Relaxed structures from a DFT study of B on Ga's site at the threading mixed (a+c) dislocation in GaN (P63mc)

They can include metastable forms and reference structures, such as a clean host or a free molecule. Learned potentials proposed many of the starting structures, and made any amorphous part.

The defect in the dipole's cell (BGa335N336), relaxed in r2SCAN:
672
Lattice="19.2073 -19.3712 2.4399 18.9034 19.3712 -3.2153 0 0 10.3674" pbc="T T T"
N 21.703 9.222 -1.769
N 23.335 11.995 -1.784
N 16.906 12.081 -1.845
N 20.158 11.999 -1.741
Ga 13.665 10.212 -1.577
N 18.735 14.783 -1.63
N 21.929 14.763 -1.62
N 15.361 15.091 -1.611
Ga 28.041 7.441 -1.505
Ga 26.45 10.158 -1.368
N 20.651 17.539 -1.406
N 17.5 17.6 -1.401
Ga 16.869 10.169 -1.274
Ga 15.275 13.057 -1.28
Ga 24.913 7.419 -1.198
Ga 23.298 10.157 -1.173
Ga 24.94 12.913 -1.178
Ga 26.624 4.704 -1.124
Ga 18.537 7.374 -1.141
Ga 21.754 7.393 -1.082
Ga 20.108 10.144 -1.14
Ga 18.563 12.914 -1.103
Ga 21.774 12.908 -1.075
Ga 20.332 4.623 -0.913
Ga 23.511 4.646 -0.937
Ga 17.225 15.747 -0.929
Ga 20.38 15.678 -0.911
Ga 28.606 2.063 -0.787
Ga 25.463 1.906 -0.696
Ga 19.123 18.468 -0.676
Ga 35.334 0.959 -0.607
Ga 32.219 1.217 -0.573
Ga 19.14 1.83 -0.625
Ga 22.301 1.868 -0.634
Ga 30.315 -0.562 -0.48
Ga 27.35 -0.823 -0.351
N 32.571 4.776 -0.366
Ga 24.21 -0.89 -0.331
N 7.081 4.642 -0.283
Ga 12.853 0.544 -0.128
Ga 34.169 3.773 -0.099
N 10.355 4.582 -0.119
N 8.86 7.399 -0.077
Ga 26.163 -3.64 -0.001
Ga 9.888 0.845 0.031
Ga 6.74 0.914 0.044
Ga 3.576 0.921 0.064
N 10.52 10.214 0.067
Ga 29.392 -3.587 0.177
N 12.119 7.338 0.204
Ga 16.786 -3.798 0.314
Ga 5.448 3.698 0.266
Ga 8.659 3.67 0.328
N 29.55 4.792 0.27
N 13.716 4.423 0.396
Ga 7.211 6.473 0.446
N 27.979 7.465 0.435
N 13.719 10.206 0.398
Ga 31.205 -6.25 0.63
Ga 11.93 3.585 0.552
Ga 10.43 6.424 0.627
N 15.326 7.304 0.585
N 26.406 10.18 0.577
N 12.2 -4.776 0.725
Ga 31.186 4.084 0.717
N 24.894 7.413 0.748
N 16.914 10.146 0.692
N 15.383 12.992 0.668
Ga 15.394 -6.589 0.832
N 26.603 4.677 0.819
N 18.562 7.346 0.823
Ga 12.079 9.223 0.84
N 20.114 10.142 0.817
N 23.279 10.166 0.777
N 24.897 12.945 0.771
N 10.64 -7.442 0.885
N 17.128 4.518 0.926
Ga 29.604 6.598 0.887
N 21.76 7.378 0.872
N 18.576 12.928 0.857
N 21.753 12.93 0.878
N 20.363 4.589 1.048
N 23.527 4.621 1.015
Ga 13.672 6.304 1.007
Ga 13.684 12.081 1.04
N 17.184 15.744 1.017
N 20.344 15.708 1.045
Ga 13.841 -9.274 1.073
N 33.568 -1.877 1.107
Ga 28.017 9.268 1.063
N 7.549 -7.391 1.24
Ga 13.842 -4.066 1.185
N 28.672 1.983 1.165
Ga 15.268 9.196 1.181
Ga 12.273 -6.588 1.334
N 9.227 -4.669 1.269
N 19.169 1.786 1.335
N 22.336 1.835 1.324
N 25.504 1.868 1.264
Ga 26.503 6.522 1.316
Ga 24.879 9.245 1.345
N 19.067 18.5 1.277
N 30.326 -0.581 1.444
N 35.37 1.028 1.354
N 32.285 1.234 1.367
N 16.013 1.643 1.351
Ga 28.201 3.813 1.41
Ga 16.947 6.414 1.402
Ga 18.503 9.213 1.408
Ga 16.931 11.993 1.366
Ga 23.343 11.99 1.449
Ga 15.506 14.797 1.431
Ga 10.69 -9.245 1.501
N 6.164 -4.61 1.503
Ga 20.185 6.458 1.55
Ga 23.37 6.478 1.521
Ga 21.715 9.227 1.46
Ga 20.159 11.98 1.483
B 33.74 -3.257 1.628
N 11.206 -1.986 1.563
N 24.242 -0.926 1.624
N 27.382 -0.865 1.602
Ga 15.612 3.516 1.588
Ga 18.734 14.747 1.607
Ga 21.919 14.745 1.612
N 8.065 -1.851 1.687
N 14.765 -1.362 1.703
N 17.902 -1.055 1.72
N 21.08 -0.963 1.657
Ga 18.811 3.659 1.744
Ga 25.14 3.726 1.682
Ga 9.164 -6.507 1.782
Ga 10.832 -3.823 1.85
N 4.908 -1.833 1.771
Ga 35.209 -0.829 1.795
N 12.835 0.572 1.801
Ga 21.998 3.7 1.768
N 34.144 3.845 1.834
Ga 17.467 17.541 1.842
Ga 20.625 17.515 1.825
N 23.023 -3.712 1.933
Ga 32.138 -0.691 1.922
N 19.867 -3.75 2.014
N 26.23 -3.675 1.964
N 3.605 0.945 2.019
N 6.765 0.94 1.998
N 9.903 0.884 1.982
Ga 23.973 0.948 2.042
Ga 27.165 1.02 1.985
Ga 30.388 1.412 2.033
N 23.071 -14.725 2.127
Ga 7.771 -3.709 2.138
Ga 17.672 0.833 2.102
Ga 20.808 0.912 2.075
N 19.9 -14.725 2.203
N 24.826 -11.97 2.244
N 21.616 -6.488 2.179
N 24.808 -6.46 2.15
N 29.512 -3.567 2.151
Ga 14.657 0.581 2.248
Ga 33.855 1.994 2.161
N 5.473 3.721 2.224
N 21.627 -11.983 2.27
N 23.264 -9.227 2.25
N 26.482 -9.199 2.297
N 28.049 -6.4 2.274
N 16.767 -3.882 2.251
Ga 4.64 -3.692 2.266
Ga 29.051 -1.688 2.344
N 8.69 3.702 2.291
N 16.781 -14.664 2.399
N 18.471 -11.973 2.437
N 20.088 -9.249 2.356
N 18.468 -6.539 2.368
Ga 19.554 -1.883 2.435
Ga 22.715 -1.84 2.375
Ga 25.882 -1.796 2.364
Ga 12.882 -1.397 2.404
Ga 9.712 -1.001 2.386
N 7.233 6.49 2.405
Ga 19.616 -18.45 2.549
Ga 16.392 -2.034 2.531
Ga 3.367 -0.92 2.506
Ga 6.532 -0.929 2.458
N 11.964 3.603 2.511
N 31.08 3.734 2.525
N 16.933 -9.259 2.62
N 31.343 -6.267 2.628
Ga 24.662 -4.586 2.649
N 10.467 6.438 2.594
Ga 21.48 -15.682 2.734
Ga 21.486 -4.623 2.68
Ga 11.569 1.706 2.712
Ga 8.393 1.822 2.725
Ga 5.223 1.854 2.718
N 15.334 -11.94 2.758
Ga 23.233 -7.372 2.83
N 15.336 -6.562 2.771
Ga 27.924 -4.506 2.76
Ga 2.061 1.854 2.75
N 29.548 6.524 2.825
N 12.121 9.21 2.813
Ga 18.338 -15.679 2.854
Ga 20.062 -12.92 2.946
Ga 23.223 -12.906 2.851
Ga 21.694 -10.154 2.933
Ga 24.872 -10.124 2.898
Ga 20.084 -7.411 2.945
Ga 26.439 -7.326 2.869
Ga 18.384 -4.684 2.853
Ga 7.104 4.618 2.939
Ga 32.676 4.673 2.879
Ga 28.084 -10.105 3.013
N 13.784 -9.244 3.013
N 13.725 -3.781 3.002
N 33.306 -3.481 3.037
N 13.736 6.31 2.986
N 27.969 9.235 3.004
N 13.733 12.082 3.011
Ga 18.549 -10.165 3.119
Ga 29.681 -7.253 3.081
Ga 10.364 4.541 3.094
Ga 8.851 7.386 3.138
Ga 16.937 -12.89 3.186
N 12.202 -11.902 3.205
Ga 16.965 -7.442 3.233
Ga 31.388 -4.368 3.162
N 15.306 9.189 3.155
N 12.212 -6.531 3.274
Ga 15.316 -4.723 3.327
N 28.104 3.725 3.349
N 26.449 6.478 3.261
N 24.851 9.228 3.292
Ga 10.488 10.205 3.274
N 16.948 12.015 3.337
Ga 15.411 -10.146 3.45
N 10.635 -9.212 3.443
N 16.976 6.391 3.369
Ga 12.08 7.314 3.414
N 18.518 9.21 3.371
N 21.708 9.218 3.414
N 20.169 11.991 3.441
N 23.338 11.994 3.4
N 15.489 14.859 3.387
N 15.541 3.528 3.523
Ga 29.706 4.726 3.511
N 20.176 6.435 3.508
N 23.336 6.447 3.473
Ga 13.831 -12.806 3.602
N 25.073 3.674 3.629
Ga 13.759 4.432 3.634
Ga 13.673 10.188 3.613
N 18.734 14.775 3.568
N 21.928 14.763 3.566
Ga 13.837 -7.448 3.67
N 9.104 -6.466 3.726
N 35.151 -0.802 3.736
N 18.767 3.628 3.702
N 21.946 3.658 3.723
Ga 28.043 7.439 3.678
N 10.736 -3.739 3.785
Ga 15.293 7.308 3.796
Ga 26.451 10.157 3.816
N 20.642 17.536 3.78
N 17.467 17.568 3.798
Ga 12.263 -10.113 3.872
N 32.099 -0.614 3.852
N 27.095 0.965 3.945
Ga 16.887 10.135 3.916
Ga 15.331 12.968 3.884
Ga 12.35 -4.73 3.971
N 20.753 0.863 4.029
N 23.909 0.895 3.998
N 30.31 1.324 3.976
Ga 18.543 7.362 4.045
Ga 24.915 7.419 3.985
Ga 20.113 10.138 4.044
Ga 23.3 10.157 4.011
Ga 24.941 12.913 4.006
Ga 10.707 -7.421 4.129
N 7.705 -3.66 4.085
N 17.622 0.792 4.052
N 33.85 2.075 4.109
Ga 17.083 4.566 4.139
Ga 26.626 4.705 4.059
Ga 21.757 7.39 4.102
Ga 18.574 12.901 4.081
Ga 21.777 12.906 4.109
N 4.589 -3.652 4.217
N 14.62 0.553 4.181
Ga 23.513 4.645 4.247
Ga 17.156 15.695 4.237
N 22.663 -1.891 4.329
N 25.831 -1.85 4.319
N 28.98 -1.763 4.301
Ga 33.523 -1.708 4.27
N 12.828 -1.323 4.34
N 9.652 -0.95 4.346
Ga 20.335 4.619 4.272
Ga 20.37 15.673 4.275
N 19.502 -1.937 4.389
N 6.472 -0.883 4.414
Ga 28.607 2.067 4.392
N 19.647 -18.412 4.505
Ga 7.577 -7.39 4.48
Ga 9.258 -4.693 4.513
N 16.389 -2.113 4.481
N 3.312 -0.88 4.46
Ga 22.304 1.866 4.55
Ga 25.466 1.905 4.488
Ga 19.1 18.453 4.505
N 21.435 -4.664 4.632
N 24.632 -4.621 4.608
Ga 35.358 0.981 4.6
Ga 32.215 1.232 4.596
Ga 15.989 1.718 4.573
Ga 19.142 1.828 4.559
N 21.498 -15.658 4.688
Ga 6.161 -4.625 4.739
N 27.909 -4.55 4.727
Ga 30.327 -0.54 4.721
N 11.505 1.789 4.67
N 2.009 1.891 4.703
N 5.177 1.892 4.673
N 8.352 1.869 4.682
N 18.345 -15.644 4.803
N 23.231 -12.891 4.806
N 23.211 -7.388 4.784
N 26.44 -7.344 4.833
N 18.308 -4.741 4.798
Ga 11.154 -2.071 4.796
Ga 27.361 -0.82 4.838
N 32.568 4.774 4.816
N 20.053 -12.903 4.896
N 21.678 -10.153 4.884
N 24.876 -10.123 4.855
N 20.038 -7.432 4.892
Ga 8.035 -1.883 4.914
Ga 14.737 -1.28 4.941
Ga 17.883 -0.994 4.942
Ga 21.057 -0.926 4.884
Ga 24.219 -0.893 4.853
N 7.082 4.641 4.9
N 28.106 -10.109 4.978
Ga 4.881 -1.854 5
N 16.907 -12.87 5.127
N 18.513 -10.166 5.064
N 29.714 -7.281 5.053
N 31.345 -4.352 5.148
Ga 12.854 0.543 5.055
Ga 34.169 3.778 5.085
N 10.356 4.581 5.064
N 8.858 7.394 5.104
N 16.896 -7.474 5.176
Ga 19.857 -3.71 5.246
Ga 23.004 -3.679 5.159
Ga 26.208 -3.638 5.18
Ga 9.889 0.844 5.215
Ga 3.581 0.922 5.249
Ga 6.742 0.914 5.228
N 10.513 10.197 5.242
Ga 18.11 -17.502 5.268
N 15.199 -4.814 5.264
Ga 29.502 -3.559 5.345
Ga 19.957 -14.755 5.437
Ga 23.111 -14.748 5.357
N 15.355 -10.166 5.391
Ga 21.618 -6.463 5.411
Ga 24.796 -6.433 5.376
Ga 5.449 3.698 5.45
N 12.119 7.336 5.388
N 13.764 -12.854 5.542
Ga 21.66 -11.99 5.503
Ga 24.839 -11.975 5.47
Ga 23.272 -9.215 5.48
Ga 26.471 -9.19 5.519
Ga 28.019 -6.379 5.501
Ga 16.789 -3.799 5.498
Ga 8.659 3.669 5.512
N 29.555 4.788 5.451
Ga 16.857 -14.714 5.639
Ga 20.116 -9.24 5.592
N 13.763 -7.484 5.611
Ga 18.491 -6.511 5.609
N 13.718 4.422 5.581
Ga 7.21 6.47 5.629
N 27.98 7.464 5.618
N 13.718 10.205 5.588
Ga 18.524 -11.99 5.675
Ga 11.93 3.585 5.736
N 12.201 -10.145 5.812
Ga 31.278 -6.269 5.813
Ga 10.429 6.422 5.811
N 15.327 7.305 5.77
N 26.405 10.18 5.76
Ga 16.981 -9.269 5.861
N 12.201 -4.776 5.909
Ga 31.189 4.076 5.907
N 24.893 7.414 5.932
N 16.909 10.155 5.884
N 15.363 13.023 5.87
Ga 15.399 -11.977 6
Ga 15.395 -6.589 6.015
N 26.6 4.68 6.002
N 18.561 7.349 6.01
Ga 12.077 9.221 6.025
N 20.113 10.144 6.001
N 23.278 10.167 5.961
N 18.569 12.926 6.039
N 24.895 12.945 5.955
N 10.641 -7.443 6.069
N 17.128 4.518 6.11
Ga 29.605 6.596 6.069
N 21.759 7.379 6.056
N 21.749 12.93 6.063
N 33.512 -1.656 6.221
N 20.362 4.59 6.232
N 23.526 4.622 6.198
Ga 13.672 6.305 6.192
Ga 28.017 9.268 6.246
Ga 13.667 12.093 6.225
N 17.102 15.72 6.211
N 20.321 15.707 6.23
Ga 13.841 -9.274 6.257
N 28.663 1.991 6.345
Ga 12.272 -11.941 6.447
N 7.551 -7.392 6.424
Ga 13.843 -4.066 6.368
N 25.503 1.869 6.447
Ga 15.266 9.2 6.367
Ga 12.274 -6.588 6.518
N 9.227 -4.669 6.453
Ga 33.15 -3.529 6.465
N 32.251 1.305 6.539
N 16.013 1.644 6.535
N 19.169 1.787 6.518
N 22.335 1.836 6.508
Ga 26.502 6.524 6.5
Ga 24.878 9.246 6.529
N 19.048 18.493 6.456
N 30.318 -0.558 6.646
N 35.369 1.018 6.557
Ga 28.197 3.819 6.593
Ga 16.947 6.416 6.586
Ga 18.498 9.22 6.593
Ga 21.713 9.229 6.644
Ga 16.91 12.018 6.554
Ga 23.34 11.992 6.633
Ga 10.691 -9.246 6.685
N 6.164 -4.61 6.687
N 11.205 -1.986 6.747
Ga 20.184 6.461 6.734
Ga 23.369 6.479 6.705
Ga 20.153 11.983 6.668
Ga 15.372 14.857 6.67
N 21.079 -0.963 6.84
N 24.241 -0.926 6.807
N 27.377 -0.864 6.786
Ga 15.609 3.518 6.77
Ga 18.697 14.748 6.774
Ga 21.905 14.747 6.793
N 8.064 -1.851 6.871
N 14.765 -1.361 6.887
N 17.902 -1.054 6.904
Ga 18.81 3.66 6.927
Ga 25.139 3.727 6.866
Ga 9.164 -6.508 6.966
Ga 10.832 -3.824 7.034
N 4.905 -1.833 6.956
Ga 35.153 -0.861 6.993
N 12.835 0.572 6.985
Ga 21.997 3.701 6.952
N 34.143 3.855 7.018
Ga 17.434 17.538 7.007
Ga 20.611 17.515 7.005
N 23.022 -3.711 7.114
N 26.227 -3.676 7.14
Ga 32.13 -0.609 7.128
N 18.059 -17.456 7.222
N 19.867 -3.749 7.197
N 3.602 0.942 7.204
N 6.764 0.94 7.182
N 9.902 0.883 7.166
Ga 23.972 0.948 7.225
Ga 27.162 1.021 7.169
Ga 30.372 1.454 7.227
N 23.073 -14.725 7.311
N 24.807 -6.462 7.334
Ga 7.771 -3.71 7.322
N 29.505 -3.589 7.298
Ga 17.672 0.834 7.285
Ga 20.807 0.913 7.259
Ga 33.851 2.004 7.339
N 19.903 -14.721 7.386
N 24.825 -11.971 7.428
N 23.263 -9.227 7.433
N 21.615 -6.488 7.363
N 16.767 -3.882 7.435
Ga 14.657 0.582 7.431
N 5.471 3.719 7.407
N 21.628 -11.982 7.453
N 20.088 -9.249 7.54
N 26.479 -9.203 7.48
N 28.044 -6.409 7.464
Ga 4.638 -3.692 7.45
Ga 25.877 -1.796 7.546
Ga 29.045 -1.694 7.52
N 8.69 3.701 7.474
N 16.782 -14.663 7.583
N 18.471 -11.972 7.62
N 18.468 -6.539 7.552
Ga 19.553 -1.882 7.618
Ga 22.713 -1.84 7.558
Ga 12.882 -1.397 7.588
Ga 9.712 -1.001 7.57
Ga 6.53 -0.93 7.642
N 7.228 6.484 7.588
Ga 19.625 -18.445 7.736
Ga 16.392 -2.034 7.714
Ga 3.36 -0.923 7.69
N 11.964 3.602 7.694
N 31.069 3.746 7.719
N 16.933 -9.259 7.803
N 31.323 -6.319 7.772
Ga 24.657 -4.586 7.83
N 10.466 6.437 7.778
Ga 21.482 -15.681 7.919
N 15.333 -11.941 7.942
Ga 21.485 -4.623 7.863
Ga 27.902 -4.508 7.937
Ga 11.568 1.706 7.895
Ga 2.055 1.848 7.934
Ga 8.392 1.821 7.909
Ga 5.221 1.851 7.902
Ga 18.342 -15.673 8.039
Ga 23.223 -12.906 8.035
Ga 23.231 -7.372 8.014
N 15.336 -6.562 7.954
Ga 18.384 -4.684 8.037
N 29.544 6.529 8.008
N 12.117 9.212 7.999
Ga 20.062 -12.918 8.13
Ga 21.693 -10.154 8.117
Ga 24.87 -10.126 8.082
Ga 20.084 -7.411 8.129
Ga 26.433 -7.331 8.056
Ga 7.102 4.614 8.123
Ga 32.672 4.676 8.066
Ga 28.079 -10.114 8.196
N 13.783 -9.244 8.197
N 13.724 -3.781 8.185
N 13.737 6.314 8.17
N 27.968 9.236 8.188
N 13.698 12.126 8.203
Ga 18.549 -10.164 8.302
Ga 29.671 -7.28 8.27
Ga 10.364 4.54 8.277
Ga 8.846 7.378 8.323
N 15.298 9.205 8.339
Ga 16.937 -12.888 8.37
N 12.202 -11.902 8.388
Ga 16.965 -7.442 8.417
Ga 31.198 -4.447 8.416
N 33.053 -3.555 8.401
N 26.447 6.478 8.445
N 12.211 -6.53 8.458
Ga 15.315 -4.722 8.51
N 28.101 3.724 8.533
N 24.849 9.229 8.476
Ga 10.47 10.189 8.459
Ga 15.41 -10.146 8.634
N 10.634 -9.212 8.626
N 16.972 6.398 8.552
Ga 12.081 7.317 8.597
N 18.504 9.23 8.555
N 15.54 3.531 8.706
Ga 29.697 4.734 8.697
N 20.17 6.442 8.692
N 23.334 6.449 8.656
Ga 13.829 -12.808 8.785
N 25.07 3.676 8.813
Ga 13.76 4.434 8.818
Ga 13.837 -7.448 8.854
N 9.103 -6.465 8.909
N 35.081 -0.848 8.946
N 18.765 3.63 8.885
N 21.943 3.66 8.906
N 10.735 -3.739 8.969
Ga 15.29 7.318 8.978
Ga 12.263 -10.113 9.056
N 32.11 -0.623 9.079
N 27.09 0.967 9.129
Ga 12.349 -4.73 9.154
N 17.621 0.794 9.235
N 20.75 0.865 9.212
N 23.905 0.898 9.181
N 30.311 1.321 9.167
Ga 10.707 -7.421 9.313
N 7.702 -3.66 9.269
N 33.839 2.077 9.288
Ga 17.081 4.57 9.322
N 4.581 -3.652 9.402
N 14.619 0.554 9.365
N 22.654 -1.89 9.512
Ga 33.439 -1.855 9.487
N 25.814 -1.848 9.501
N 28.952 -1.773 9.47
N 12.827 -1.323 9.524
N 9.651 -0.95 9.53
N 19.498 -1.937 9.573
N 3.304 -0.882 9.644
N 6.469 -0.883 9.597
N 19.64 -18.421 9.69
Ga 7.576 -7.39 9.664
Ga 9.256 -4.693 9.697
N 16.387 -2.112 9.665
N 21.423 -4.666 9.815
N 24.599 -4.625 9.788
Ga 15.988 1.72 9.756
N 21.496 -15.661 9.872
Ga 6.156 -4.624 9.922
N 27.811 -4.557 9.899
N 11.504 1.789 9.853
N 2.003 1.887 9.886
N 5.174 1.891 9.857
N 8.35 1.869 9.866
N 18.345 -15.646 9.988
N 23.229 -12.894 9.989
N 24.869 -10.128 10.039
N 23.203 -7.392 9.968
N 26.421 -7.355 10.017
N 18.303 -4.742 9.982
Ga 11.153 -2.071 9.98
N 20.053 -12.905 10.08
N 21.675 -10.155 10.068
N 20.035 -7.433 10.076
Ga 8.033 -1.883 10.098
Ga 14.735 -1.279 10.124
Ga 17.881 -0.993 10.126
Ga 21.052 -0.924 10.067
N 18.511 -10.166 10.247
N 28.093 -10.128 10.16
N 29.67 -7.336 10.238
N 30.978 -4.52 10.25
Ga 4.875 -1.854 10.183
N 16.907 -12.868 10.311
Ga 22.987 -3.679 10.343
N 16.895 -7.474 10.36
N 15.197 -4.814 10.448
Ga 19.85 -3.71 10.431
Ga 18.104 -17.507 10.455
Ga 23.109 -14.751 10.54
Ga 19.956 -14.756 10.621
N 15.354 -10.166 10.575
Ga 21.614 -6.463 10.595
Ga 24.786 -6.435 10.559
N 13.762 -12.853 10.725
Ga 21.659 -11.992 10.687
Ga 24.836 -11.979 10.654
Ga 23.269 -9.218 10.663
Ga 26.465 -9.196 10.702
Ga 28.003 -6.384 10.67
Ga 16.858 -14.712 10.824
Ga 20.114 -9.24 10.776
N 13.762 -7.484 10.795
Ga 18.489 -6.511 10.793
Ga 18.524 -11.989 10.859
N 12.2 -10.144 10.996
Ga 16.981 -9.27 11.045
Ga 15.398 -11.977 11.183
Ga 12.27 -11.94 11.631
N 18.046 -17.466 12.406
